Relaxed structures from a DFT study of Al on Zr's site next to C on O's site in HfZrO4 (Pc)

They can include metastable forms and reference structures, such as a clean host or a free molecule. Learned potentials proposed many of the starting structures, and made any amorphous part.

A periodic cell (AlCHf24O95Zr23, charge -3), relaxed in DD-r2SCAN (20.5% exact exchange):
144
Lattice="-5.2573 -10.0683 5.0593 -5.2122 5.0342 -10.1186 5.2723 -5.0342 -10.1186" pbc="T T T"
Zr -0.128 -1.19 -17.699
O -1.348 -4.866 -16.477
O -1.365 0.198 -16.422
O -0.675 -2.168 -15.881
Hf 0.222 -3.896 -15.168
Hf -2.398 -1.181 -15.172
Hf -2.341 -6.167 -15.111
O -1.245 -4.719 -13.978
O -3.811 -5.247 -13.891
O -3.786 -0.184 -13.924
O -1.166 0.193 -13.909
O 0.753 -2.787 -13.458
O -4.519 -2.884 -13.358
O -4.494 -7.897 -13.338
O -1.801 -7.14 -13.27
O -1.929 -2.123 -13.34
Zr -2.735 1.172 -12.654
Zr -2.728 -8.86 -12.613
Zr -5.367 -6.207 -12.638
Zr 2.414 -3.989 -12.596
Zr -2.697 -3.894 -12.647
Zr -0.122 -1.208 -12.64
Al -0.208 -6.494 -12.313
C 1.216 -5.366 -11.507
O -4.018 -10.232 -11.376
O -1.398 -9.936 -11.355
O -4.028 -5.221 -11.353
O -1.454 -4.952 -11.376
O 3.971 -4.797 -11.37
O -3.988 -0.185 -11.405
O -1.371 0.201 -11.366
O -0.715 -2.229 -10.889
O -3.336 -7.885 -10.816
O -0.76 -7.337 -10.775
O -5.929 -7.208 -10.813
O -3.318 -2.862 -10.808
O 1.908 -2.815 -10.816
O -5.929 -2.179 -10.829
O -3.311 2.193 -10.847
Hf 2.746 -6.156 -10.196
Hf 0.233 -3.991 -10.209
Hf -5.055 1.177 -10.156
Hf -2.44 -11.291 -10.072
Hf 0.198 -8.951 -10.08
Hf -5.05 -8.906 -10.114
Hf -2.448 -6.212 -10.095
Hf -5.044 -3.856 -10.112
Hf -2.402 -1.194 -10.141
O -3.798 -10.219 -8.858
O -1.188 -4.87 -8.857
O 4.055 -4.834 -8.851
O -3.81 -0.189 -8.917
O -6.432 0.192 -8.89
O -1.173 0.168 -8.871
O -1.189 -9.867 -8.825
O -3.807 -5.215 -8.832
O 1.439 -5.227 -8.813
O -6.406 -4.847 -8.838
O -4.537 2.174 -8.371
O -1.878 -12.214 -8.301
O -4.534 -7.889 -8.293
O 0.685 -7.928 -8.268
O -7.14 -7.19 -8.288
O -1.929 -7.187 -8.258
O -4.527 -2.873 -8.3
O 0.732 -2.872 -8.287
O -7.147 -2.17 -8.33
O -1.917 -2.16 -8.311
O 3.321 -7.197 -8.243
Zr -0.159 -11.271 -7.561
Zr -2.761 -8.89 -7.572
Zr 2.478 -8.885 -7.583
Zr -5.367 -6.196 -7.558
Zr -0.141 -6.212 -7.578
Zr -2.754 -3.851 -7.577
Zr 2.475 -3.858 -7.588
Zr -7.978 -3.838 -7.555
Zr -5.383 -1.164 -7.62
Zr -0.121 -1.206 -7.598
Zr -2.774 1.167 -7.618
O -4.009 -0.19 -6.42
O 1.242 -10.251 -6.289
O -4.017 -10.241 -6.31
O -1.395 -9.878 -6.294
O -9.211 -5.229 -6.303
O -4.007 -5.202 -6.28
O 1.227 -5.221 -6.302
O -6.61 -4.834 -6.288
O -1.39 -4.848 -6.314
O -1.378 0.205 -6.333
O -3.341 2.224 -5.883
O 1.914 -7.889 -5.752
O -5.941 -7.209 -5.758
O -3.319 -2.848 -5.755
O -5.937 -2.173 -5.781
O -0.676 -2.196 -5.81
O -0.68 -12.222 -5.71
O -3.328 -7.875 -5.746
O -0.706 -7.209 -5.738
O 1.937 -2.86 -5.743
O -8.535 -2.847 -5.723
Hf -5.061 -8.896 -5.053
Hf 0.186 -3.863 -5.054
Hf -2.415 -1.148 -5.079
Hf 0.203 -13.936 -5.047
Hf -2.444 -11.254 -5.05
Hf 0.188 -8.906 -5.047
Hf -7.675 -6.194 -5.05
Hf -2.442 -6.184 -5.037
Hf -5.046 -3.797 -4.983
O -3.675 -0.014 -4.034
O -3.815 -10.247 -3.794
O -1.205 -9.865 -3.777
O -9.045 -5.206 -3.787
O -3.811 -5.178 -3.765
O -1.184 -4.858 -3.806
O -6.438 -4.836 -3.774
O -1.118 0.122 -3.811
O -7.153 -7.21 -3.274
O 0.717 -2.868 -3.261
O -1.896 -2.187 -3.301
O -1.923 -12.218 -3.228
O -4.547 -7.903 -3.239
O -1.941 -7.191 -3.232
O -4.58 -2.813 -3.148
Zr -2.775 -8.892 -2.517
Zr -5.409 -6.216 -2.508
Zr -0.148 -6.218 -2.541
Zr -2.804 -3.779 -2.482
Zr -0.133 -1.173 -2.516
O -1.401 -4.866 -1.281
O -4.018 -10.267 -1.248
O -1.41 -9.876 -1.239
O -4.035 -5.266 -1.24
O -0.753 -2.205 -0.773
O -3.329 -7.899 -0.698
O -5.95 -7.233 -0.695
O -3.304 -2.974 -0.595
Hf -2.443 -11.243 0.018
Hf -5.066 -8.91 0.02
Hf -2.458 -6.196 -0.013
O -3.787 -10.243 1.278
O -3.84 -5.261 1.285
O -4.547 -7.923 1.846

A periodic cell (AlCHf24O95Zr23, charge +3), relaxed in r2SCAN:
144
Lattice="-5.2808 -10.1022 5.078 -5.2348 5.0511 -10.1561 5.2962 -5.0511 -10.1561" pbc="T T T"
Zr -0.156 -1.198 -17.791
O -1.346 -4.858 -16.519
O -1.364 0.187 -16.492
O -0.694 -2.185 -15.95
Hf -2.4 -6.167 -15.28
Hf 0.218 -3.855 -15.301
Hf -2.426 -1.159 -15.228
O -3.77 -5.281 -13.956
O -1.201 -4.802 -14.009
O -3.804 -0.189 -13.965
O -1.171 0.192 -13.965
O -4.458 -7.938 -13.417
O -4.546 -2.896 -13.435
O -1.923 -2.134 -13.391
O 0.628 -3.036 -13.27
O -1.725 -7.329 -13.203
Al 0.064 -5.229 -12.757
Zr -5.382 -6.239 -12.686
Zr -2.775 -3.836 -12.698
Zr 2.597 -3.834 -12.655
Zr -0.123 -1.18 -12.671
Zr -2.757 1.172 -12.697
Zr -2.863 -9.088 -12.636
C -0.76 -6.977 -12.427
O -4.022 -10.321 -11.403
O -1.369 -9.949 -11.401
O -3.99 -5.231 -11.411
O 1.262 -5.139 -11.414
O 3.901 -4.876 -11.402
O -1.299 -4.793 -11.443
O -3.997 -0.185 -11.406
O -1.363 0.205 -11.421
O -0.795 -7.428 -11.203
O -3.343 -7.903 -10.867
O -5.954 -7.24 -10.858
O -3.321 -2.855 -10.856
O -5.947 -2.208 -10.857
O -3.339 2.198 -10.857
O 1.98 -2.823 -10.824
O -0.667 -2.136 -10.816
Hf 2.795 -6.206 -10.181
Hf -2.423 -1.16 -10.158
Hf -2.413 -11.296 -10.137
Hf 0.248 -9.025 -10.124
Hf -5.077 -8.927 -10.142
Hf -2.484 -6.17 -10.148
Hf -5.069 -3.882 -10.148
Hf 0.229 -3.807 -10.099
Hf -5.049 1.172 -10.133
O -3.82 -10.329 -8.882
O -1.168 -9.934 -8.88
O -3.807 -5.251 -8.892
O 1.445 -5.233 -8.885
O -6.455 -4.869 -8.896
O -1.189 -4.869 -8.901
O 4.067 -4.848 -8.897
O -3.81 -0.197 -8.881
O -6.445 0.177 -8.886
O -1.18 0.228 -8.883
O -1.868 -7.262 -8.472
O 0.722 -7.917 -8.399
O 3.337 -7.222 -8.385
O -1.926 -12.252 -8.331
O -4.539 -7.953 -8.34
O -7.195 -7.224 -8.336
O -4.572 -2.918 -8.302
O 0.72 -2.866 -8.292
O -7.186 -2.167 -8.304
O -1.926 -2.156 -8.33
O -4.562 2.148 -8.309
Zr -0.124 -11.293 -7.589
Zr -2.756 -8.924 -7.624
Zr 2.505 -8.903 -7.628
Zr -5.419 -6.276 -7.645
Zr -0.136 -6.226 -7.613
Zr -8.058 -3.875 -7.627
Zr 2.505 -3.859 -7.603
Zr -2.757 -3.843 -7.601
Zr -5.38 -1.185 -7.616
Zr -0.146 -1.156 -7.605
Zr -2.754 1.19 -7.616
O -6.66 -4.874 -6.366
O -4.005 -10.274 -6.336
O 1.277 -10.294 -6.338
O -1.367 -9.903 -6.336
O -4.029 -5.281 -6.35
O -9.297 -5.236 -6.337
O 1.233 -5.237 -6.336
O -1.41 -4.866 -6.327
O -4.02 -0.18 -6.346
O -1.395 0.198 -6.328
O -0.694 -12.293 -5.792
O -3.324 -7.885 -5.816
O 1.915 -7.901 -5.812
O -5.979 -7.228 -5.788
O -0.738 -7.236 -5.795
O -8.569 -2.857 -5.751
O -3.403 -2.852 -5.769
O 1.926 -2.863 -5.767
O -0.74 -2.19 -5.782
O -3.34 2.191 -5.752
O -5.966 -2.175 -5.714
Hf -5.146 -3.958 -5.238
Hf 0.199 -13.97 -5.072
Hf -2.434 -11.242 -5.058
Hf -5.059 -8.914 -5.089
Hf 0.186 -8.921 -5.092
Hf -7.719 -6.245 -5.087
Hf 0.186 -3.865 -5.084
Hf -2.472 -1.169 -5.081
Hf -2.449 -6.208 -5.05
O -3.826 -10.254 -3.803
O -1.179 -9.893 -3.804
O -9.149 -5.305 -3.816
O -3.881 -4.895 -3.777
O -1.171 -4.869 -3.794
O -6.48 -4.789 -3.817
O -3.84 -0.145 -3.815
O -1.201 0.172 -3.801
O -4.527 -7.84 -3.314
O 0.663 -2.891 -3.25
O -2.058 -2.169 -3.261
O -1.906 -12.259 -3.248
O -7.209 -7.176 -3.248
O -1.96 -7.166 -3.234
Zr -2.768 -8.909 -2.526
Zr -5.425 -6.218 -2.534
Zr -0.115 -6.244 -2.535
Zr -0.157 -1.191 -2.533
Zr -2.623 -3.893 -2.42
O -4.04 -10.287 -1.263
O -1.393 -9.916 -1.265
O -3.997 -5.271 -1.248
O -1.361 -4.905 -1.223
O -3.442 -2.835 -0.776
O -0.791 -2.25 -0.757
O -3.344 -7.942 -0.685
O -5.971 -7.252 -0.723
Hf -2.465 -11.272 -0.006
Hf -5.098 -8.946 0.002
Hf -2.438 -6.283 0.028
O -3.856 -10.303 1.266
O -3.846 -5.239 1.261
O -4.593 -7.94 1.827

A periodic cell (AlCHf24O95Zr23, net moment 1 μB), relaxed in r2SCAN:
144
Lattice="-5.2808 -10.1022 5.078 -5.2348 5.0511 -10.1561 5.2962 -5.0511 -10.1561" pbc="T T T"
Zr -0.109 -1.212 -17.746
O -1.352 -4.868 -16.545
O -1.358 0.186 -16.48
O -0.675 -2.196 -15.927
Hf -2.369 -6.171 -15.262
Hf 0.21 -3.917 -15.17
Hf -2.407 -1.186 -15.221
O -3.817 -5.306 -13.958
O -1.298 -4.768 -14.043
O -3.8 -0.185 -13.974
O -1.164 0.204 -13.967
O -1.653 -7.427 -13.579
O -4.453 -7.923 -13.412
O -4.53 -2.915 -13.421
O 0.714 -2.854 -13.386
O -1.93 -2.128 -13.376
Zr -2.766 -8.99 -12.688
Zr -5.377 -6.228 -12.689
Zr -2.72 -3.909 -12.728
Zr 2.521 -3.863 -12.692
Zr -0.129 -1.171 -12.689
Zr -2.753 1.174 -12.701
Al -0.084 -6.202 -12.016
O -4.003 -10.284 -11.414
O -1.362 -9.9 -11.394
O -3.992 -5.242 -11.405
O 1.267 -5.24 -11.397
O -1.326 -4.955 -11.444
O 3.889 -4.861 -11.398
O -4.01 -0.204 -11.425
O -1.387 0.191 -11.405
O -3.292 -7.907 -10.88
O -5.94 -7.241 -10.862
O -3.291 -2.884 -10.856
O -5.944 -2.192 -10.884
O -3.338 2.185 -10.887
O 1.943 -2.857 -10.833
O -0.688 -2.188 -10.845
O -0.67 -7.197 -10.622
Hf -5.049 -3.87 -10.159
Hf -2.434 -1.186 -10.155
Hf -5.05 1.169 -10.168
Hf -2.435 -11.291 -10.146
Hf 0.206 -8.964 -10.115
Hf -5.056 -8.924 -10.15
Hf -2.47 -6.221 -10.099
Hf 2.846 -6.213 -10.149
Hf 0.217 -3.832 -10.115
O -3.813 -10.284 -8.886
O -1.186 -9.911 -8.863
O -3.826 -5.228 -8.864
O 1.453 -5.237 -8.879
O -6.431 -4.864 -8.884
O 4.097 -4.865 -8.873
O -1.199 -4.83 -8.879
O -3.813 -0.18 -8.909
O -6.462 0.2 -8.929
O -1.176 0.187 -8.877
O -1.913 -12.275 -8.35
O -4.544 -2.872 -8.361
O -7.196 -2.174 -8.409
O -4.563 2.167 -8.367
O 0.703 -7.952 -8.289
O -4.55 -7.927 -8.347
O -7.192 -7.223 -8.337
O -1.962 -7.187 -8.258
O 3.339 -7.215 -8.34
O 0.72 -2.874 -8.314
O -1.93 -2.155 -8.313
Zr -5.409 -1.165 -7.664
Zr -0.132 -11.291 -7.597
Zr -2.774 -8.918 -7.589
Zr 2.496 -8.914 -7.616
Zr -5.405 -6.236 -7.606
Zr -0.151 -6.23 -7.613
Zr -2.786 -3.851 -7.585
Zr 2.507 -3.876 -7.597
Zr -8.028 -3.839 -7.601
Zr -0.149 -1.174 -7.591
Zr -2.784 1.18 -7.599
O -4.049 -0.199 -6.354
O -4.026 -10.288 -6.324
O 1.255 -10.288 -6.333
O -1.389 -9.914 -6.321
O -4.031 -5.259 -6.318
O -9.309 -5.245 -6.328
O 1.236 -5.241 -6.337
O -6.688 -4.887 -6.333
O -1.402 -4.853 -6.321
O -1.399 0.205 -6.319
O -6.059 -2.227 -5.971
O -0.714 -12.294 -5.785
O -3.339 -7.911 -5.763
O 1.93 -7.917 -5.774
O -5.983 -7.26 -5.794
O -0.714 -7.225 -5.753
O 1.934 -2.858 -5.777
O -8.629 -2.843 -5.798
O -3.401 -2.848 -5.756
O -0.722 -2.191 -5.776
O -3.359 2.225 -5.824
Hf 0.201 -13.972 -5.072
Hf -2.443 -11.272 -5.06
Hf -5.083 -8.931 -5.069
Hf 0.186 -8.924 -5.082
Hf -7.716 -6.254 -5.074
Hf -2.468 -6.196 -5.063
Hf 0.184 -3.873 -5.085
Hf -5.173 -3.84 -5.117
Hf -2.484 -1.156 -5.071
O -3.704 -0.016 -3.89
O -3.829 -10.287 -3.795
O -1.2 -9.902 -3.803
O -9.104 -5.265 -3.807
O -3.838 -5.064 -3.786
O -6.472 -4.941 -3.817
O -1.182 -4.864 -3.807
O -1.141 0.156 -3.793
O -1.906 -12.28 -3.255
O -4.554 -7.899 -3.281
O -7.202 -7.243 -3.255
O 0.667 -2.883 -3.261
C -5.462 -2.432 -3.309
O -1.96 -7.188 -3.239
O -2.062 -2.165 -3.245
Zr -0.127 -6.257 -2.56
Zr -2.779 -8.918 -2.533
Zr -5.415 -6.237 -2.527
Zr -2.715 -3.893 -2.469
Zr -0.147 -1.181 -2.526
O -1.4 -9.915 -1.257
O -4.025 -5.245 -1.252
O -1.39 -4.873 -1.274
O -4.041 -10.29 -1.247
O -3.359 -7.918 -0.722
O -5.981 -7.235 -0.705
O -3.398 -2.841 -0.734
O -0.759 -2.221 -0.734
Hf -2.453 -11.269 0.012
Hf -5.093 -8.935 0.013
Hf -2.462 -6.246 -0.016
O -3.817 -10.277 1.279
O -3.847 -5.242 1.265
O -4.586 -7.926 1.816

A periodic cell (AlCHf24O95Zr23, charge -3), relaxed in r2SCAN:
144
Lattice="-5.2808 -10.1022 5.078 -5.2348 5.0511 -10.1561 5.2962 -5.0511 -10.1561" pbc="T T T"
Zr -0.127 -1.196 -17.767
O -1.357 -4.882 -16.533
O -1.374 0.199 -16.479
O -0.677 -2.18 -15.938
Hf -2.35 -6.189 -15.17
Hf 0.224 -3.912 -15.225
Hf -2.406 -1.186 -15.232
O -1.236 -4.744 -14.023
O -3.797 -0.187 -13.977
O -1.166 0.194 -13.959
O -3.82 -5.266 -13.942
O 0.754 -2.801 -13.508
O -4.517 -7.925 -13.388
O -4.541 -2.896 -13.407
O -1.938 -2.132 -13.394
O -1.812 -7.164 -13.32
Zr -2.74 -8.891 -12.663
Zr -5.389 -6.228 -12.687
Zr -2.706 -3.908 -12.697
Zr -0.121 -1.213 -12.689
Zr -2.745 1.175 -12.704
Zr 2.428 -4.003 -12.643
Al -0.217 -6.507 -12.362
C 1.221 -5.384 -11.549
O -4.04 -10.267 -11.415
O -1.408 -9.97 -11.393
O -4.046 -5.24 -11.391
O -1.457 -4.974 -11.42
O 3.986 -4.812 -11.409
O -4.009 -0.186 -11.445
O -1.38 0.202 -11.405
O -3.349 -7.91 -10.853
O -5.954 -7.235 -10.851
O 1.915 -2.822 -10.854
O -5.954 -2.189 -10.867
O -0.719 -2.241 -10.929
O -3.327 2.204 -10.886
O -0.761 -7.362 -10.814
O -3.331 -2.871 -10.847
Hf -5.071 -8.937 -10.153
Hf 2.76 -6.175 -10.238
Hf 0.237 -4.004 -10.248
Hf -5.064 -3.868 -10.152
Hf -2.41 -1.199 -10.18
Hf -5.076 1.181 -10.197
Hf -2.449 -11.331 -10.111
Hf 0.2 -8.981 -10.119
Hf -2.458 -6.234 -10.133
O -3.81 -10.256 -8.891
O -1.189 -9.896 -8.856
O -3.818 -5.236 -8.863
O 1.45 -5.246 -8.85
O -6.429 -4.86 -8.869
O -1.189 -4.883 -8.892
O 4.078 -4.847 -8.882
O -3.822 -0.193 -8.95
O -6.457 0.197 -8.923
O -1.173 0.17 -8.903
O -7.183 -2.174 -8.361
O -4.561 2.179 -8.404
O -1.891 -12.252 -8.332
O 0.686 -7.955 -8.3
O -4.557 -7.917 -8.324
O -7.175 -7.212 -8.319
O -1.94 -7.21 -8.289
O 3.332 -7.219 -8.274
O -4.55 -2.884 -8.332
O 0.733 -2.883 -8.319
O -1.927 -2.165 -8.343
Zr -5.405 -1.167 -7.653
Zr -0.159 -11.31 -7.592
Zr -2.772 -8.921 -7.602
Zr 2.489 -8.915 -7.614
Zr -5.389 -6.217 -7.587
Zr -0.141 -6.233 -7.61
Zr -8.012 -3.85 -7.585
Zr -2.765 -3.863 -7.607
Zr 2.488 -3.871 -7.619
Zr -0.119 -1.21 -7.628
Zr -2.785 1.17 -7.649
O -4.032 -0.19 -6.44
O -1.388 0.207 -6.353
O -4.038 -10.276 -6.33
O 1.244 -10.285 -6.308
O -1.405 -9.91 -6.313
O -9.256 -5.247 -6.322
O -4.029 -5.219 -6.298
O 1.23 -5.239 -6.325
O -6.644 -4.85 -6.307
O -1.399 -4.864 -6.335
O -3.355 2.233 -5.902
O -3.343 -7.898 -5.765
O 1.922 -7.913 -5.77
O -5.968 -7.237 -5.777
O -0.709 -7.236 -5.758
O -3.333 -2.854 -5.777
O 1.947 -2.867 -5.762
O -5.964 -2.182 -5.8
O -0.678 -2.206 -5.829
O -0.684 -12.266 -5.73
O -8.574 -2.853 -5.741
Hf 0.206 -13.983 -5.067
Hf -2.453 -11.292 -5.07
Hf -5.082 -8.926 -5.074
Hf 0.19 -8.934 -5.067
Hf -7.707 -6.216 -5.071
Hf -2.453 -6.203 -5.058
Hf 0.188 -3.876 -5.076
Hf -2.425 -1.152 -5.1
Hf -5.067 -3.807 -5.002
O -3.688 -0.017 -4.047
O -3.826 -10.283 -3.807
O -1.204 -9.895 -3.79
O -9.081 -5.226 -3.801
O -3.823 -5.196 -3.777
O -6.462 -4.851 -3.787
O -1.184 -4.871 -3.821
O -1.118 0.126 -3.824
O -4.571 -7.931 -3.251
O -7.19 -7.232 -3.285
O 0.716 -2.881 -3.275
O -1.909 -2.19 -3.314
O -1.934 -12.256 -3.24
O -1.953 -7.213 -3.245
O -4.603 -2.816 -3.163
Zr -0.148 -6.238 -2.554
Zr -2.785 -8.921 -2.528
Zr -5.432 -6.237 -2.52
Zr -2.818 -3.789 -2.493
Zr -0.13 -1.178 -2.528
O -1.411 -4.883 -1.284
O -4.039 -10.301 -1.249
O -1.419 -9.909 -1.24
O -4.057 -5.284 -1.241
O -0.757 -2.216 -0.776
O -3.344 -7.923 -0.698
O -5.976 -7.261 -0.695
O -3.322 -2.978 -0.599
Hf -2.452 -11.281 0.016
Hf -5.087 -8.94 0.018
Hf -2.468 -6.216 -0.015
O -3.799 -10.28 1.284
O -3.853 -5.281 1.291
O -4.572 -7.953 1.853
